Relaxed point defects in Cd3In3As2PSe3 (Cm)

Each is one defect in a periodic cell, named by the atoms that it adds and removes. Nearby atoms may have rearranged, and its site needn't be the most stable one. Unless it was free, the lattice is the bulk crystal's, which may come from another functional.

One interstitial P atom (As8Cd12In12P5Se12, charge -1), loosely relaxed in r2SCAN:
49
Lattice="-6.1899 -6.4346 7.0695 -6.1899 6.4346 7.0695 -8.6672 -6.4346 -7.0711" pbc="T T T"
Se -9.978 -4.303 -3.642
Cd -7.406 -4.374 -2.627
Cd -11.171 -6.407 -2.536
P -11.231 -6.408 0.01
As -7.516 -4.23 -0.011
As -11.246 -2.099 -0.003
As -3.824 -2.112 -0.008
As -14.883 -8.567 0.056
P -7.498 0.012 0.069
In -12.384 -8.534 0.842
In -8.796 -6.393 0.766
In -12.422 -4.295 0.838
In -5.028 -4.286 0.831
In -12.713 0.005 0.775
In -5.066 0.055 0.804
In -8.751 -2.051 0.914
P -13.199 -0.088 3.232
Se -8.905 -6.291 3.407
Se -16.444 -2.233 3.438
Se -11.13 -1.012 3.403
Se -12.42 -8.599 3.492
Se -4.979 -4.399 3.48
Se -12.577 -4.349 3.488
Se -8.298 -2.2 3.518
Se -4.96 0.089 3.465
Se -8.6 2.283 3.491
Se -16.08 -6.514 3.553
Cd -10.074 -3.992 4.392
Cd -13.952 -2.198 4.411
Cd -17.424 -8.647 4.461
Cd -9.95 -8.497 4.452
Cd -17.4 -4.447 4.534
Cd -5.882 -2.158 4.537
Cd -6.133 2.248 4.485
Cd -13.625 -6.502 4.603
Cd -9.376 0.138 4.806
P -6.419 -6.428 6.913
As -10.007 -4.226 7.015
As -13.735 -2.13 7.036
As -17.428 -4.339 7.141
As -6.252 2.181 7.098
P -9.883 0.068 7.254
In -7.515 -4.324 7.837
In -11.219 -2.046 7.808
In -14.911 -4.329 7.907
In -7.525 4.358 7.873
In -7.459 0.023 7.996
Se -11.217 -2.033 10.484
Cd -12.648 0.015 11.459

One interstitial P atom (As8Cd12In12P5Se12, charge -3), loosely relaxed in r2SCAN:
49
Lattice="-6.1899 -6.4346 7.0695 -6.1899 6.4346 7.0695 -8.6672 -6.4346 -7.0711" pbc="T T T"
P -8.561 -6.46 -4.555
Se -10.259 -3.988 -3.43
Cd -7.617 -4.54 -2.807
Cd -11.089 -6.444 -2.679
P -11.168 -6.439 -0.084
As -7.399 -4.273 -0.133
As -3.574 -2.077 -0.01
P -7.414 -0.003 0.035
As -14.844 -8.666 0.09
As -14.843 -4.2 0.087
As -11.199 -2.041 0.208
In -8.715 -6.438 0.618
In -4.849 -4.28 0.669
In -12.324 -8.534 0.821
In -12.323 -4.342 0.821
In -8.639 -2.129 0.801
In -4.981 0.003 0.786
In -12.65 -0.011 1.13
Se -9.006 -6.432 3.242
Se -5.027 -4.332 3.298
Se -12.474 -8.646 3.495
Se -12.474 -4.229 3.495
Se -8.526 -2.208 3.472
Se -4.986 0 3.461
Se -8.523 2.21 3.47
Se -16.078 -6.432 3.599
Se -16.474 -2.468 3.646
Se -11.842 -0.005 3.872
Cd -13.832 -1.914 4.259
Cd -9.977 -8.632 4.456
Cd -13.58 -6.438 4.549
Cd -9.978 -4.235 4.463
Cd -6.062 -2.21 4.537
Cd -6.061 2.209 4.534
Cd -17.586 -8.364 4.687
Cd -17.605 -4.516 4.708
Cd -9.424 0.003 4.687
As -13.592 -2.167 6.933
As -9.761 -4.352 7.067
P -9.743 0 7.198
As -17.391 -4.404 7.292
In -11.044 -2.151 7.743
In -7.18 -4.661 7.927
In -14.829 -4.312 7.869
In -7.185 4.664 7.911
In -7.343 0.002 8.019
Se -11.215 -2.098 10.375
Cd -12.708 0.006 11.042
P -12.259 0.009 13.438

One interstitial P atom (As8Cd12In12P5Se12, charge +2, atomic moments summing to 0.6 μB), relaxed in r2SCAN:
49
Lattice="-6.1899 -6.4346 7.0695 -6.1899 6.4346 7.0695 -8.6672 -6.4346 -7.0711" pbc="T T T"
Se -9.945 -4.255 -3.67
Cd -7.414 -4.301 -2.822
Cd -11.167 -6.374 -2.611
As -7.329 -4.327 -0.164
P -11.102 -6.399 -0.072
As -10.972 -2.396 -0.103
As -3.661 -2.021 -0.055
P -7.471 -0.008 0.008
In -4.853 -4.248 0.704
In -12.382 -8.39 0.783
In -8.697 -6.37 0.757
In -12.422 -4.43 0.8
In -8.476 -2.206 0.779
In -5.041 0.045 0.805
P -13.384 -11.506 0.892
In -11.884 -0.622 1.408
Se -12.354 -8.548 3.42
Se -8.672 -6.379 3.397
Se -12.405 -4.354 3.432
Se -4.985 -4.169 3.352
Se -16.088 -2.053 3.439
Se -8.646 -2.139 3.417
Se -4.961 0.075 3.441
Se -16.064 -6.377 3.509
Se -8.737 2.101 3.522
Se -12.242 -0.189 3.888
Cd -17.368 -8.508 4.338
Cd -17.39 -4.231 4.279
Cd -9.875 -8.521 4.402
Cd -9.919 -4.259 4.379
Cd -6.184 -2.058 4.432
Cd -6.219 2.183 4.435
Cd -13.594 -6.471 4.54
Cd -13.697 -2.344 4.559
Cd -9.687 -0.072 4.716
P -6.257 -6.164 6.883
As -17.566 -4.303 6.943
As -10.072 -4.212 6.987
As -6.216 -2.014 7.042
As -13.778 -2.211 7.142
As -6.221 2.229 7.051
P -9.903 -0.005 7.208
In -7.621 -4.11 7.827
In -11.253 -2.062 7.904
In -7.487 0.088 7.944
In -7.359 4.464 7.866
In -14.941 -4.428 7.976
Se -11.197 -2.087 10.55
Cd -12.372 0.133 11.383

One interstitial P atom (As8Cd12In12P5Se12, charge -2, atomic moments summing to 0.6 μB), relaxed in r2SCAN:
49
Lattice="-6.1899 -6.4346 7.0695 -6.1899 6.4346 7.0695 -8.6672 -6.4346 -7.0711" pbc="T T T"
P -8.707 -6.438 -4.956
Se -10.137 -4.078 -3.428
Cd -7.604 -4.372 -2.686
Cd -11.107 -6.432 -2.599
P -11.151 -6.434 -0.029
As -7.382 -4.248 -0.029
As -3.588 -2.087 -0.035
As -14.834 -8.62 0.069
As -14.838 -4.261 0.074
P -7.407 -0.005 0.076
As -11.178 -2.075 0.24
In -8.697 -6.435 0.654
In -4.837 -4.268 0.736
In -12.327 -8.524 0.842
In -4.962 -0.007 0.797
In -12.334 -4.351 0.853
In -8.634 -2.112 0.873
In -12.629 0.002 0.967
Se -8.928 -6.436 3.283
Se -4.956 -4.259 3.363
Se -12.463 -8.584 3.507
Se -12.467 -4.277 3.515
Se -8.611 -2.142 3.533
Se -4.955 -0.006 3.457
Se -8.605 2.139 3.523
Se -16.118 -6.44 3.61
Se -16.326 -2.355 3.646
Se -12.141 0.015 3.814
Cd -9.969 -8.624 4.437
Cd -9.97 -4.253 4.444
Cd -13.789 -2.036 4.373
Cd -6.125 -2.157 4.524
Cd -6.126 2.142 4.529
Cd -13.633 -6.434 4.593
Cd -17.477 -8.469 4.723
Cd -17.473 -4.404 4.714
Cd -9.71 0.004 4.715
As -9.775 -4.359 7.04
As -13.572 -2.185 7.034
P -9.802 -0.007 7.228
As -17.361 -4.364 7.301
In -7.191 -4.599 7.695
In -7.196 4.591 7.697
In -11.029 -2.18 7.806
In -14.817 -4.326 7.93
In -7.397 -0.009 8.029
Se -11.147 -2.19 10.433
Cd -12.584 -0.008 10.875
P -12.152 -0.008 13.314

One interstitial As atom (As9Cd12In12P4Se12, charge +1), loosely relaxed in r2SCAN:
49
Lattice="-6.1899 -6.4346 7.0695 -6.1899 6.4346 7.0695 -8.6672 -6.4346 -7.0711" pbc="T T T"
Se -9.922 -4.388 -3.613
Cd -7.423 -4.38 -2.716
Cd -11.158 -6.472 -2.506
As -7.403 -4.374 -0.1
P -7.613 -0.07 -0.075
As -14.823 -8.697 -0.03
P -11.159 -6.527 0.038
As -11.171 -2.283 -0.006
P -0.201 -0.108 -0.007
As -3.938 -2.07 0.138
As -14.837 -4.261 0.187
In -12.668 -0.238 0.736
In -12.313 -8.685 0.777
In -8.752 -6.386 0.804
In -4.947 -4.4 0.781
In -8.639 -2.282 0.761
In -12.345 -4.432 0.905
In -5.179 0.134 0.909
As -9.581 0.764 1.007
Se -12.372 -8.644 3.433
Se -16.095 -6.567 3.38
Se -8.687 -6.4 3.449
Se -5.008 -4.373 3.424
Se -8.637 -2.125 3.424
Se -12.379 -0.094 3.405
Se -12.348 -4.394 3.544
Se -16.143 -2.171 3.511
Se -4.985 0.028 3.542
Se -8.479 2.397 4.062
Cd -17.339 -4.416 4.232
Cd -13.668 -6.52 4.437
Cd -13.638 -2.248 4.383
Cd -6.171 -2.195 4.429
Cd -9.851 0.063 4.376
Cd -17.316 -8.671 4.46
Cd -9.856 -4.237 4.478
Cd -10.014 -8.368 4.629
Cd -5.89 2.219 4.701
As -17.571 -4.563 6.84
As -13.434 -1.947 7.018
P -9.795 0.055 6.972
As -9.949 -4.268 7.086
In -7.386 -0.067 7.794
In -7.46 -4.385 7.885
In -10.946 -1.986 7.872
In -7.61 4.29 7.926
In -14.42 -3.629 8.599
Se -11.107 -2.087 10.516
Cd -12.425 -0.038 11.597

One interstitial As atom (As9Cd12In12P4Se12, charge +3), loosely relaxed in r2SCAN:
49
Lattice="-6.1899 -6.4346 7.0695 -6.1899 6.4346 7.0695 -8.6672 -6.4346 -7.0711" pbc="T T T"
Se -9.942 -4.33 -3.543
Cd -7.419 -4.332 -2.746
Cd -11.181 -6.434 -2.48
As -7.263 -4.592 -0.127
As -14.835 -8.688 -0.001
As -14.837 -4.186 0.005
As -3.84 -2.144 0.03
As -11.063 -2.029 0.024
P -11.22 -6.437 0.069
P -7.628 -0.003 0.087
In -12.825 -0.004 0.738
In -8.368 -2.503 0.778
In -12.391 -8.559 0.944
In -8.842 -6.437 0.889
In -12.392 -4.315 0.946
In -5.063 0.002 0.956
As -9.874 -0.012 1.231
Se -12.308 -0.007 3.344
Se -16.059 -6.436 3.395
Se -8.63 -2.184 3.415
Se -8.636 2.19 3.422
Se -8.701 -6.431 3.486
Se -4.914 -4.345 3.498
Se -16.137 -2.109 3.53
Se -12.403 -8.545 3.565
Se -12.403 -4.326 3.566
Se -4.989 0.006 3.561
Cd -13.617 -2.111 4.331
Cd -17.266 -8.53 4.414
Cd -17.269 -4.346 4.418
Cd -9.905 -8.575 4.493
Cd -9.905 -4.283 4.489
Cd -6.146 -2.205 4.458
Cd -9.803 0.001 4.536
Cd -6.154 2.212 4.464
Cd -13.706 -6.436 4.564
As -13.459 -1.853 6.949
P -6.481 -6.438 7.016
As -17.256 -4.415 7.096
As -10.026 -4.29 7.097
P -9.753 -0.004 7.063
In -7.307 -0.004 7.813
In -14.572 -3.94 7.854
In -11.01 -2.027 7.937
In -11.007 2.022 7.932
In -7.551 -4.309 7.956
In -7.555 4.305 7.959
Se -11.104 -2.086 10.57
Cd -12.415 0.003 11.542

One interstitial As atom (As9Cd12In12P4Se12, charge -1), loosely relaxed in r2SCAN:
49
Lattice="-6.1899 -6.4346 7.0695 -6.1899 6.4346 7.0695 -8.6672 -6.4346 -7.0711" pbc="T T T"
Se -9.975 -4.296 -3.655
Cd -11.153 -6.41 -2.554
Cd -7.416 -4.255 -2.572
P -11.23 -6.408 -0.009
As -7.533 -4.201 0.033
As -11.25 -2.108 -0.032
As -3.821 -2.114 0.001
As -14.882 -8.567 0.051
P -7.507 0.012 0.088
In -8.797 -6.392 0.748
In -12.702 0.01 0.718
In -12.385 -8.529 0.833
In -12.425 -4.299 0.821
In -5.035 -4.282 0.84
In -5.069 0.051 0.806
In -8.787 -2.025 0.96
As -13.291 -0.036 3.232
Se -11.105 -0.999 3.337
Se -8.906 -6.308 3.391
Se -16.418 -2.237 3.434
Se -12.401 -8.551 3.483
Se -16.074 -6.517 3.548
Se -12.554 -4.368 3.477
Se -4.967 -4.404 3.485
Se -4.947 0.091 3.463
Se -8.619 2.253 3.518
Se -8.279 -2.212 3.551
Cd -17.433 -8.65 4.437
Cd -10.05 -4.017 4.39
Cd -13.919 -2.259 4.443
Cd -9.939 -8.506 4.463
Cd -17.382 -4.441 4.519
Cd -5.852 -2.157 4.536
Cd -6.147 2.234 4.486
Cd -13.632 -6.487 4.623
Cd -9.404 0.095 4.831
P -6.422 -6.432 6.886
As -10.006 -4.234 7.014
As -17.42 -4.325 7.125
As -13.736 -2.142 7.06
As -6.257 2.174 7.098
P -9.899 0.061 7.273
In -7.507 -4.33 7.825
In -11.22 -2.061 7.821
In -14.921 -4.333 7.938
In -7.517 4.358 7.87
In -7.465 0.018 7.991
Se -11.23 -2.047 10.488
Cd -12.655 0.017 11.437

One interstitial As atom (As9Cd12In12P4Se12, charge -3), loosely relaxed in r2SCAN:
49
Lattice="-6.1899 -6.4346 7.0695 -6.1899 6.4346 7.0695 -8.6672 -6.4346 -7.0711" pbc="T T T"
Se -9.861 -4.458 -3.597
Cd -7.334 -4.338 -2.63
Cd -10.983 -2.308 -2.525
Cd -11.063 -6.586 -2.441
As -14.802 -8.703 -0.006
As -7.481 -4.347 -0.004
As -3.747 -2.179 0.007
P -0.115 -0.052 -0.049
P -11.243 -6.405 0.114
As -14.783 -4.249 0.091
As -11.069 -2.161 0.078
P -7.433 -0.001 0.182
In -4.96 -4.392 0.716
In -12.283 -8.676 0.791
In -8.793 -6.5 0.795
In -12.305 -4.27 0.941
In -8.617 -2.158 0.881
In -4.983 -0.026 0.865
Se -5.138 -4.381 3.329
Se -15.968 -6.622 3.395
Se -16.085 -2.217 3.435
Se -8.785 -6.469 3.466
Se -8.67 -2.138 3.544
Se -4.88 -0.048 3.528
Se -12.488 -8.451 3.608
Se -12.413 -4.261 3.603
Se -12.363 -0.091 3.569
Se -8.51 2.121 3.675
Cd -9.987 -8.658 4.45
Cd -17.683 -4.949 4.517
Cd -9.918 -4.295 4.526
Cd -6.158 -2.203 4.454
Cd -13.675 -2.092 4.623
Cd -9.958 0.021 4.582
Cd -6.037 2.144 4.558
Cd -13.633 -6.366 4.717
As -16.58 -3.321 6.2
In -18.578 -6.262 6.794
As -9.932 -4.276 7.145
P -9.74 0.015 7.127
As -13.517 -2.16 7.253
In -7.296 -0.042 7.845
In -7.434 -4.425 7.889
In -7.446 4.348 7.919
In -14.865 -4.343 7.998
In -11.025 -2.007 7.966
As -17.491 -4.615 8.513
Se -11.029 -2.129 10.622
Cd -12.518 -0.076 11.556

One interstitial As atom (As9Cd12In12P4Se12, charge +2, atomic moments summing to 0.6 μB), relaxed in r2SCAN:
49
Lattice="-6.1899 -6.4346 7.0695 -6.1899 6.4346 7.0695 -8.6672 -6.4346 -7.0711" pbc="T T T"
Se -9.945 -4.328 -3.549
Cd -7.433 -4.316 -2.709
Cd -11.176 -6.435 -2.476
As -7.282 -4.521 -0.094
As -14.837 -8.67 0.027
As -14.845 -4.206 0.033
As -11.12 -2.102 0.002
P -7.574 -0.003 0.037
P -11.178 -6.437 0.07
As -3.82 -2.147 0.055
In -12.775 -0.008 0.766
In -12.379 -8.541 0.929
In -8.791 -6.438 0.87
In -12.385 -4.337 0.93
In -8.43 -2.479 0.865
As -9.829 0.003 0.924
In -5.054 0.002 0.96
Se -16.072 -6.441 3.396
Se -12.372 -0.004 3.389
Se -8.7 -6.431 3.484
Se -4.918 -4.36 3.481
Se -8.603 -2.219 3.492
Se -16.139 -2.112 3.523
Se -8.608 2.222 3.499
Se -12.388 -8.553 3.553
Se -12.389 -4.32 3.555
Se -4.988 0.005 3.575
Cd -17.283 -8.545 4.425
Cd -17.282 -4.337 4.419
Cd -13.627 -2.124 4.361
Cd -9.842 -0.002 4.392
Cd -9.899 -8.56 4.521
Cd -13.685 -6.437 4.531
Cd -9.901 -4.3 4.521
Cd -6.123 -2.218 4.49
Cd -6.131 2.225 4.497
P -6.446 -6.436 7.04
As -13.471 -1.921 6.977
P -9.781 0 6.978
As -17.313 -4.347 7.067
As -10.007 -4.285 7.124
In -7.367 -0.006 7.805
In -14.616 -3.96 7.944
In -11.012 -2.011 7.916
In -11.012 2.012 7.913
In -7.532 -4.313 7.953
In -7.535 4.312 7.955
Se -11.109 -2.072 10.552
Cd -12.427 0.002 11.564

One interstitial As atom (As9Cd12In12P4Se12, charge -2, atomic moments summing to 0.5 μB), loosely relaxed in r2SCAN:
49
Lattice="-6.1899 -6.4346 7.0695 -6.1899 6.4346 7.0695 -8.6672 -6.4346 -7.0711" pbc="T T T"
Se -9.829 -4.516 -3.629
Cd -7.319 -4.349 -2.632
Cd -11.065 -6.625 -2.455
As -14.812 -8.663 -0.011
As -7.451 -4.316 -0.005
As -11.063 -2.191 -0.027
As -3.718 -2.148 0.031
P -11.185 -6.412 0.104
As -14.784 -4.271 0.073
P -7.439 0.031 0.165
In -4.938 -4.362 0.737
In -8.737 -6.469 0.805
In -12.333 -8.623 0.858
In -12.31 -4.29 0.917
In -8.616 -2.124 0.853
In -4.989 -0.007 0.865
Se -15.985 -6.61 3.403
Se -5.144 -4.398 3.362
Se -16.114 -2.291 3.439
Se -8.794 -6.459 3.466
Se -8.665 -2.122 3.514
Se -4.876 -0.038 3.524
Se -12.494 -8.431 3.636
Se -12.401 -4.248 3.572
Se -12.37 -0.123 3.593
Se -8.519 2.139 3.686
Cd -17.146 -8.792 4.44
Cd -6.154 -2.185 4.446
Cd -9.985 -8.637 4.477
Cd -17.692 -4.933 4.5
Cd -9.913 -4.267 4.511
Cd -6.029 2.152 4.545
Cd -13.708 -2.119 4.626
Cd -9.942 0.022 4.575
Cd -13.636 -6.322 4.706
As -16.693 -3.367 6.266
In -18.545 -6.304 6.99
As -9.9 -4.286 7.129
P -9.789 0.012 7.123
As -13.537 -2.171 7.249
In -7.356 -0.028 7.845
In -7.39 -4.411 7.862
In -11.039 -2.042 7.944
In -7.397 4.337 7.923
In -14.888 -4.344 8.028
As -17.534 -4.601 8.611
Se -11.021 -2.129 10.601
Cd -12.541 -0.107 11.529
P -12.44 -0.054 14.056

One interstitial In atom (As8Cd12In13P4Se12, charge +3), relaxed in r2SCAN:
49
Lattice="-6.1899 -6.4346 7.0695 -6.1899 6.4346 7.0695 -8.6672 -6.4346 -7.0711" pbc="T T T"
Se -9.957 -4.312 -3.639
Cd -11.185 -6.408 -2.565
Cd -7.625 -4.296 -2.481
P -11.126 -6.377 -0.028
As -11.114 -2.213 -0.047
P -7.378 -0.059 0.015
P -0.051 -0.007 -0.009
As -7.419 -4.284 0.075
As -3.724 -2.16 0.09
In -12.444 -8.396 0.622
In -12.498 -0.154 0.626
In -8.739 -6.415 0.811
In -12.4 -4.336 0.787
In -8.657 -2.102 0.818
In -4.963 0.022 0.817
In -4.932 -4.349 0.851
In -11.133 2.139 2.597
Se -12.361 -8.585 3.431
Se -8.641 -6.396 3.442
Se -12.341 -4.33 3.438
Se -8.665 -2.151 3.449
Se -16.056 -6.477 3.489
Se -4.968 -4.314 3.506
Se -16.078 -2.078 3.487
Se -12.36 0.011 3.451
Se -4.973 -0.002 3.46
Se -8.677 2.126 3.458
Cd -17.309 -4.284 4.192
Cd -17.367 -8.603 4.412
Cd -6.192 -2.141 4.426
Cd -9.873 -4.284 4.468
Cd -13.657 -2.317 4.493
Cd -5.989 2.156 4.539
Cd -9.79 -8.414 4.602
Cd -13.654 -6.305 4.581
Cd -9.789 -0.151 4.681
As -17.321 -4.292 7.04
As -6.253 -2.153 7.034
As -9.895 -4.287 7.064
As -13.569 -2.064 7.063
As -6.223 2.151 7.107
P -9.891 0.004 7.172
In -14.654 -4.321 7.72
In -7.412 -4.344 7.867
In -11.08 -2.118 7.89
In -7.464 -0.005 7.897
In -7.416 4.34 7.895
Se -11.177 -2.112 10.53
Cd -12.391 -0.008 11.596

Se in place of one In atom (As8Cd12In11P4Se13, charge +1), relaxed in r2SCAN:
48
Lattice="-6.1899 -6.4346 7.0695 -6.1899 6.4346 7.0695 -8.6672 -6.4346 -7.0711" pbc="T T T"
Se -9.877 -4.323 -3.608
Cd -7.403 -4.284 -2.567
Cd -11.124 -6.438 -2.538
As -11.205 -2.057 -0.108
P -11.117 -6.437 0.018
As -7.493 -4.219 0.04
As -3.665 -2.122 -0.017
P -7.396 0 0.01
Se -12.516 -0.001 0.743
In -12.394 -8.529 0.829
In -8.683 -6.437 0.803
In -12.391 -4.342 0.825
In -4.952 -4.289 0.788
In -4.969 0.001 0.813
In -8.68 -2.016 0.87
Se -4.976 -4.263 3.441
Se -12.367 -8.574 3.47
Se -16.027 -6.434 3.474
Se -8.657 -6.437 3.456
Se -12.366 -4.296 3.467
Se -16.066 -2.116 3.462
Se -8.692 -2.085 3.5
Se -4.916 0 3.462
Se -8.693 2.083 3.497
Se -12.341 0.002 3.724
Cd -17.336 -8.573 4.301
Cd -17.339 -4.298 4.302
Cd -9.875 -8.589 4.432
Cd -9.875 -4.285 4.431
Cd -6.195 -2.115 4.431
Cd -6.199 2.114 4.43
Cd -13.554 -6.433 4.53
Cd -13.589 -2.15 4.498
Cd -9.905 -0.001 4.665
As -17.397 -4.379 6.963
As -6.198 -2.123 7.05
As -6.195 2.124 7.049
As -9.852 -4.313 7.051
As -13.681 -2.217 7.105
P -9.929 0 7.187
In -14.871 -4.418 7.936
In -7.35 -4.32 7.883
In -11.142 -2.147 7.856
In -7.494 0.001 7.904
In -7.353 4.317 7.881
Se -11.164 -2.173 10.511
Cd -12.356 -0.001 11.442
P -12.28 -0.002 14.015

P in place of one Cd atom (As8Cd11In12P5Se12, charge +3), loosely relaxed in r2SCAN:
48
Lattice="-6.1899 -6.4346 7.0695 -6.1899 6.4346 7.0695 -8.6672 -6.4346 -7.0711" pbc="T T T"
Se -9.843 -4.298 -3.58
Cd -11.151 -6.423 -2.595
Cd -7.421 -4.402 -2.49
As -3.737 -2.142 -0.258
P -14.842 -12.838 -0.009
P -11.161 -6.42 -0.023
As -11.148 -2.148 -0.018
As -14.808 -8.585 0.058
As -7.487 -4.303 0.119
P -7.47 0.026 0.115
In -12.292 -8.539 0.743
In -8.767 -6.521 0.729
In -5.026 0.104 0.736
In -12.358 -4.32 0.788
In -12.429 -0.028 0.803
In -8.695 -2.083 0.863
Se -16.191 -2.128 3.337
Se -12.396 -4.31 3.445
Se -4.966 -4.298 3.395
Se -4.96 -0.018 3.388
Se -16.015 -6.459 3.485
Se -8.636 -2.114 3.51
Se -12.379 -0.011 3.458
Se -8.842 -6.735 3.642
Se -8.86 2.419 3.648
Se -12.082 -8.565 3.671
Cd -17.3 -8.587 4.435
P -9.919 -8.584 4.442
Cd -17.325 -4.31 4.388
Cd -13.709 -2.154 4.359
Cd -6.079 2.162 4.447
Cd -9.978 -4.208 4.488
Cd -6.13 -2.152 4.496
Cd -13.615 -6.324 4.644
Cd -9.982 -0.073 4.581
As -17.361 -4.316 7.03
As -13.591 -2.146 7.007
As -6.179 2.099 7.035
As -9.844 -4.257 7.074
P -9.854 -0.024 7.098
In -14.891 -4.252 7.792
In -11.159 2.005 7.809
In -7.316 4.324 7.753
In -7.36 -4.329 7.921
In -11.107 -2.099 7.864
In -7.438 -0.017 7.915
Se -11.131 -2.124 10.505
Cd -12.255 -0.015 11.616

As in place of one Cd atom (As9Cd11In12P4Se12, charge +3), relaxed in r2SCAN:
48
Lattice="-6.1899 -6.4346 7.0695 -6.1899 6.4346 7.0695 -8.6672 -6.4346 -7.0711" pbc="T T T"
Se -9.861 -4.305 -3.583
Cd -11.15 -6.432 -2.583
Cd -7.435 -4.402 -2.511
As -3.726 -2.144 -0.128
P -14.834 -12.836 -0.011
P -11.158 -6.427 -0.019
As -11.147 -2.148 -0.017
As -14.824 -8.586 0.062
As -7.482 -4.294 0.097
P -7.466 0.024 0.097
In -8.758 -6.507 0.723
In -12.307 -8.537 0.756
In -12.351 -4.324 0.787
In -12.42 -0.021 0.801
In -5.034 0.116 0.757
In -8.691 -2.08 0.855
Se -12.395 -4.309 3.444
Se -4.966 -4.29 3.411
Se -16.181 -2.13 3.351
Se -4.956 -0.025 3.402
Se -16.03 -6.456 3.485
Se -8.637 -2.114 3.505
Se -12.379 -0.012 3.456
Se -12.185 -8.565 3.611
Se -8.78 -6.631 3.574
Se -8.802 2.316 3.585
Cd -17.305 -8.589 4.436
Cd -17.326 -4.306 4.399
Cd -13.698 -2.155 4.366
Cd -6.084 2.158 4.441
As -9.909 -8.581 4.455
Cd -9.973 -4.211 4.478
Cd -6.144 -2.15 4.508
Cd -13.624 -6.324 4.628
Cd -9.981 -0.074 4.577
As -17.359 -4.305 7.034
As -13.594 -2.146 7.009
As -6.173 2.096 7.032
As -9.851 -4.257 7.068
P -9.859 -0.025 7.097
In -14.885 -4.261 7.795
In -11.168 1.991 7.834
In -7.281 4.325 7.776
In -7.369 -4.336 7.918
In -11.113 -2.1 7.865
In -7.444 -0.013 7.917
Se -11.133 -2.125 10.507
Cd -12.259 -0.01 11.61

Cd in place of one Se atom (As8Cd13In12P4Se11, charge +2), relaxed in r2SCAN:
48
Lattice="-6.1899 -6.4346 7.0695 -6.1899 6.4346 7.0695 -8.6672 -6.4346 -7.0711" pbc="T T T"
Se -9.897 -4.373 -3.63
Cd -11.179 -6.452 -2.527
Cd -7.603 -3.934 -2.476
P -11.152 -6.442 0.006
As -11.13 -2.173 -0.029
As -3.704 -2.136 -0.001
P -7.404 0.004 0.005
As -7.413 -4.318 0.051
In -12.461 0.045 0.492
In -12.408 -8.517 0.777
In -8.752 -6.449 0.807
In -12.396 -4.366 0.765
In -4.905 -4.297 0.833
In -8.61 -2.087 0.781
In -4.987 -0.004 0.81
Cd -11.62 -1.175 2.996
Se -12.352 -8.538 3.432
Se -8.66 -6.445 3.449
Se -12.366 -4.311 3.439
Se -16.109 -2.105 3.445
Se -16.087 -6.442 3.506
Se -4.972 -4.293 3.479
Se -8.713 -2.125 3.458
Se -4.957 0.004 3.457
Se -8.69 2.139 3.45
Cd -17.329 -8.626 4.375
Cd -17.337 -4.278 4.416
Cd -6.163 -2.132 4.446
Cd -6.188 2.143 4.435
Cd -9.884 -8.571 4.466
Cd -13.616 -6.441 4.533
Cd -9.885 -4.337 4.478
Cd -13.767 -2.318 4.573
Cd -9.613 0.071 4.731
P -6.229 -6.435 7.048
As -9.901 -4.298 7.078
As -17.319 -4.241 7.057
As -13.602 -2.139 7.131
As -6.222 -2.13 7.056
As -6.212 2.134 7.051
P -9.905 0.004 7.194
In -7.404 -4.321 7.846
In -14.825 -4.36 7.867
In -11.098 -2.129 7.904
In -7.462 0.007 7.93
In -7.4 4.318 7.856
Se -11.154 -2.132 10.55
Cd -12.393 0.004 11.557

Cd in place of one Se atom (As8Cd13In12P4Se11, charge +4), relaxed in r2SCAN:
48
Lattice="-6.1899 -6.4346 7.0695 -6.1899 6.4346 7.0695 -8.6672 -6.4346 -7.0711" pbc="T T T"
Se -9.883 -4.278 -3.633
Cd -11.13 -6.536 -2.511
Cd -7.608 -4.804 -2.334
P -11.085 -6.367 0.025
As -7.432 -4.269 0.137
As -11.135 -2.15 0.092
As -3.746 -2.146 0.085
P -7.421 0.016 0.148
In -12.248 -8.544 0.292
In -4.913 -4.366 0.808
In -12.396 -4.329 0.801
In -12.477 -0.027 0.801
In -4.97 0.04 0.805
In -8.668 -6.477 0.855
In -8.662 -2.075 0.863
Cd -14.801 -8.587 2.537
Se -12.324 -4.344 3.439
Se -12.304 -0.008 3.437
Se -16.059 -6.463 3.458
Se -8.661 -6.421 3.48
Se -4.88 -4.374 3.474
Se -15.994 -2.118 3.491
Se -8.632 -2.125 3.514
Se -4.865 0.045 3.47
Se -8.685 2.093 3.496
Cd -6.097 -2.16 4.142
Cd -13.488 -2.168 4.445
Cd -6.183 2.139 4.41
Cd -9.864 -4.279 4.457
Cd -17.321 -4.162 4.49
Cd -17.471 -8.582 4.601
Cd -9.878 -0.027 4.565
Cd -9.413 -8.588 4.662
Cd -13.803 -5.948 4.806
As -6.202 -2.138 6.991
As -6.174 2.232 7.022
P -6.184 6.372 7.046
As -17.275 -4.373 7.098
As -9.945 -4.253 7.051
As -13.585 -2.14 7.057
P -9.925 -0.013 7.085
In -7.469 -4.472 7.706
In -7.513 0.162 7.719
In -11.118 -2.084 7.921
In -7.442 4.343 7.927
In -14.781 -4.273 7.951
Se -11.158 -2.132 10.54
Cd -12.375 -0.013 11.577
